Computed properties of Li2HfZr3N6 (Cm)

This crystal was modelled from NaHf2N3 (P-3m1; itself a constructed crystal) by replacing Na by Li, then replacing 75% of the Hf by Zr in an ordered pattern.

Method
r2SCAN: meta-GGA DFT (VASP), gave the structure
G0W0@PBEsol: many-body GW (VASP), at the r2SCAN geometry
PBEsol: plane-wave DFT (Quantum ESPRESSO), relaxed for itself

Computing times, on virtual CPUs of a shared AMD EPYC server
Method | k-points | One run
r2SCAN (VASP) | 7×7×7 | not given
PBEsol (Quantum ESPRESSO) | 7×7×7 | 3.6 min on 8 CPUs
SCAN (VASP) | 7×7×7 | not given
HSE06 (VASP) | 4×4×4 | not given
G0W0@PBEsol (VASP) | 4×3×4 | not given
evGW0@r2SCAN (VASP) | 4×2×4 | not given
RPA@r2SCAN (VASP) | n/a | not given
One run is the wall time to compute the 12-atom cell from scratch, at fixed geometry with those k-points, plus any analysis of its bands, orbitals and charges, which differs between methods. The RPA's time for a cell covers about twenty starts of its program, on the primitive cell and several k-meshes, which count as one run.

The G0W0@PBEsol k-mesh misses a band edge, which was reached by a step of 0.12 eV along the r2SCAN bands.

Structure
The crystal is monoclinic (Cm). Its primitive cell in fractional coordinates:
a, b, c = 3.242, 5.618, 8.4 Å; α, β, γ = 109.58°, 101.13°, 90°
N 0.2506 0.2481 0.5012
N 0.7508 0.7534 0.5016
N 0.9053 0.2352 0.8106
N 0.4059 0.7436 0.8118
N 0.0935 0.7586 0.1869
N 0.5939 0.2615 0.1878
Li 0.9982 0.0023 0.9964
Li 0.5013 0.4965 0.0026
Zr 0.6572 0.9904 0.3144
Zr 0.1581 0.4914 0.3163
Zr 0.8437 0.5101 0.6874
Hf 0.3415 0.0088 0.683

Properties
Property | r2SCAN | G0W0@PBEsol | PBEsol
Band gap (eV) | 2.18 | 2.51 | 1.74
Formation energy (eV/atom) | −1.741 | n/a | −1.613
Volume per atom (Å³) | 11.76 | n/a | 11.56

In r2SCAN the gap is indirect; the valence edge is mainly N p; the conduction edge is mainly Zr d and N p. The self-consistent evGW0@r2SCAN in the program VASP gives a band gap of 2.66 eV.

Stability
At 0 K, the machine-learned potential PET-OMat-S finds no imaginary vibration in a supercell of 24 atoms. The RPA's numerical error is about 5 meV per atom in a crystal with a clear gap and 15 in one without, or at times three times that, so it doesn't resolve smaller differences. Between two structures, the frozen 4f shell of Hf can add up to 5 meV per atom for each 1% by which their volumes differ. In RPA@r2SCAN (VASP), at the r2SCAN geometry, this crystal's formation energy from the elements is −1.556 eV/atom, and its energy of mixing from LiHf2N3 and LiZr2N3 in the P-3m1 structure is 6.7 meV/atom.